Relaxed crystal structures

KW2O6 (P4/mmm), relaxed in r2SCAN:
{"group": "P4/mmm", "cell": {"a": 3.856, "c": 7.735}, "sites": [["K", "1a", 0, 0, 0], ["W", "2h", 0.5, 0.5, 0.2573], ["O", "1c", 0.5, 0.5, 0], ["O", "1d", 0.5, 0.5, 0.5], ["O", "4i", 0, 0.5, 0.2517]]}

K4V2O7 (C2/m), relaxed in r2SCAN:
{"group": "C2/m", "cell": {"a": 10.136, "b": 6.277, "c": 7.695, "beta": 91.98}, "sites": [["K", "4i", 0.2831, 0, 0.0751], ["K", "4i", 0.673, 0, 0.4519], ["V", "4i", 0.9704, 0, 0.2324], ["O", "2a", 0, 0, 0], ["O", "4i", 0.1191, 0, 0.3325], ["O", "8j", 0.8808, 0.2191, 0.2758]]}

K2W2O7 (I4/mmm), relaxed in r2SCAN:
{"group": "I4/mmm", "cell": {"a": 3.858, "c": 21.123}, "sites": [["K", "4e", 0, 0, 0.3095], ["W", "4e", 0, 0, 0.0907], ["O", "2a", 0, 0, 0], ["O", "8g", 0, 0.5, 0.0902], ["O", "4e", 0, 0, 0.1781]]}

K3W4O12 (P4/mmm), relaxed in r2SCAN:
{"group": "P4/mmm", "cell": {"a": 3.889, "c": 15.602}, "sites": [["K", "1a", 0, 0, 0], ["K", "2g", 0, 0, 0.2547], ["W", "2h", 0.5, 0.5, 0.1267], ["W", "2h", 0.5, 0.5, 0.3802], ["O", "1c", 0.5, 0.5, 0], ["O", "2h", 0.5, 0.5, 0.2504], ["O", "1d", 0.5, 0.5, 0.5], ["O", "4i", 0, 0.5, 0.1256], ["O", "4i", 0, 0.5, 0.3764]]}

K3W4O13 (I4/mmm), relaxed in r2SCAN:
{"group": "I4/mmm", "cell": {"a": 3.852, "c": 34.539}, "sites": [["K", "2b", 0.5, 0.5, 0], ["K", "4e", 0.5, 0.5, 0.1221], ["W", "4e", 0, 0, 0.0589], ["W", "4e", 0, 0, 0.1889], ["O", "2a", 0, 0, 0], ["O", "4e", 0, 0, 0.1111], ["O", "4e", 0, 0, 0.2373], ["O", "8g", 0, 0.5, 0.0562], ["O", "8g", 0, 0.5, 0.1781]]}

K3Mo4O13 (I4/mmm), relaxed in r2SCAN:
{"group": "I4/mmm", "cell": {"a": 3.842, "c": 34.983}, "sites": [["K", "2b", 0.5, 0.5, 0], ["K", "4e", 0.5, 0.5, 0.1215], ["Mo", "4e", 0, 0, 0.0582], ["Mo", "4e", 0, 0, 0.1888], ["O", "2a", 0, 0, 0], ["O", "4e", 0, 0, 0.1092], ["O", "4e", 0, 0, 0.236], ["O", "8g", 0, 0.5, 0.0556], ["O", "8g", 0, 0.5, 0.1775]]}

KMo2O6 (Pmmn), relaxed in r2SCAN:
{"group": "Pmmn", "origin": 1, "cell": {"a": 3.806, "b": 3.826, "c": 16.463}, "sites": [["K", "2a", 0, 0, 0.5785], ["Mo", "2b", 0, 0.5, 0.131], ["Mo", "2a", 0, 0, 0.2985], ["O", "2b", 0, 0.5, 0.0304], ["O", "2a", 0, 0, 0.8525], ["O", "2a", 0, 0, 0.1694], ["O", "2b", 0, 0.5, 0.2822], ["O", "2b", 0, 0.5, 0.7021], ["O", "2a", 0, 0, 0.409]]}

K3Mo4O12 (P4/mmm), relaxed in r2SCAN:
{"group": "P4/mmm", "cell": {"a": 3.882, "c": 15.6}, "sites": [["K", "1a", 0, 0, 0], ["K", "2g", 0, 0, 0.2546], ["Mo", "2h", 0.5, 0.5, 0.127], ["Mo", "2h", 0.5, 0.5, 0.381], ["O", "1c", 0.5, 0.5, 0], ["O", "1d", 0.5, 0.5, 0.5], ["O", "2h", 0.5, 0.5, 0.2492], ["O", "4i", 0, 0.5, 0.1254], ["O", "4i", 0, 0.5, 0.3767]]}

K3Os4O12 (P4/mmm), relaxed in r2SCAN:
{"group": "P4/mmm", "cell": {"a": 3.85, "c": 15.437}, "sites": [["K", "1a", 0, 0, 0], ["K", "2g", 0, 0, 0.2543], ["Os", "2h", 0.5, 0.5, 0.1271], ["Os", "2h", 0.5, 0.5, 0.3808], ["O", "1c", 0.5, 0.5, 0], ["O", "2h", 0.5, 0.5, 0.2529], ["O", "1d", 0.5, 0.5, 0.5], ["O", "4i", 0, 0.5, 0.1266], ["O", "4i", 0, 0.5, 0.377]]}
